Relaxed point defects in MoTiVN3 (P-6)

Each is one defect in a periodic cell, named by the atoms that it adds and removes. Nearby atoms may have rearranged, and its site needn't be the most stable one. Unless it was free, the lattice is the bulk crystal's, which may come from another functional.

One interstitial H atom (HMo6N18Ti6V6, net moment 0.2 μB), relaxed in r2SCAN with the lattice free:
37
Lattice="-2.5167 4.361 10.9351 2.5198 4.3613 -10.9345 0.0002 -0.0011 -16.4021" pbc="T T T"
N 1.503 6.066 -21.877
N 1.505 6.065 -19.094
N 1.523 6.06 -16.38
Ti 0.007 2.919 -15.019
V 0.028 5.839 -15.018
N 1.523 6.06 -13.653
N -0.522 4.389 -13.628
Ti 0.014 2.917 -12.285
V 0.016 5.825 -12.28
N -0.536 4.397 -10.914
N 1.52 6.064 -10.92
N -0.947 7.009 -10.924
Ti 0.008 2.925 -9.55
V 0.014 5.821 -9.551
N -0.537 4.397 -8.183
N 1.518 6.065 -8.187
N -0.949 7.008 -8.18
Ti 0.011 2.917 -6.814
V 0.006 5.824 -6.82
Mo -2.502 4.377 -5.462
N -0.535 4.398 -5.453
N -0.952 7.004 -5.447
Ti 0.013 2.918 -4.084
V 0.01 5.822 -4.083
Mo -2.504 4.374 -2.711
N -0.535 4.398 -2.721
N -0.949 7.009 -2.716
Ti 0.013 2.912 -1.353
V 0.01 5.827 -1.352
Mo -2.51 4.364 -0.034
N -0.522 4.39 -0.007
N -0.94 7.025 0.011
H -1.91 5.384 1.384
Mo -2.51 4.36 2.801
N -0.941 7.022 2.755
Mo -2.509 4.362 5.48
Mo -2.507 4.367 8.225
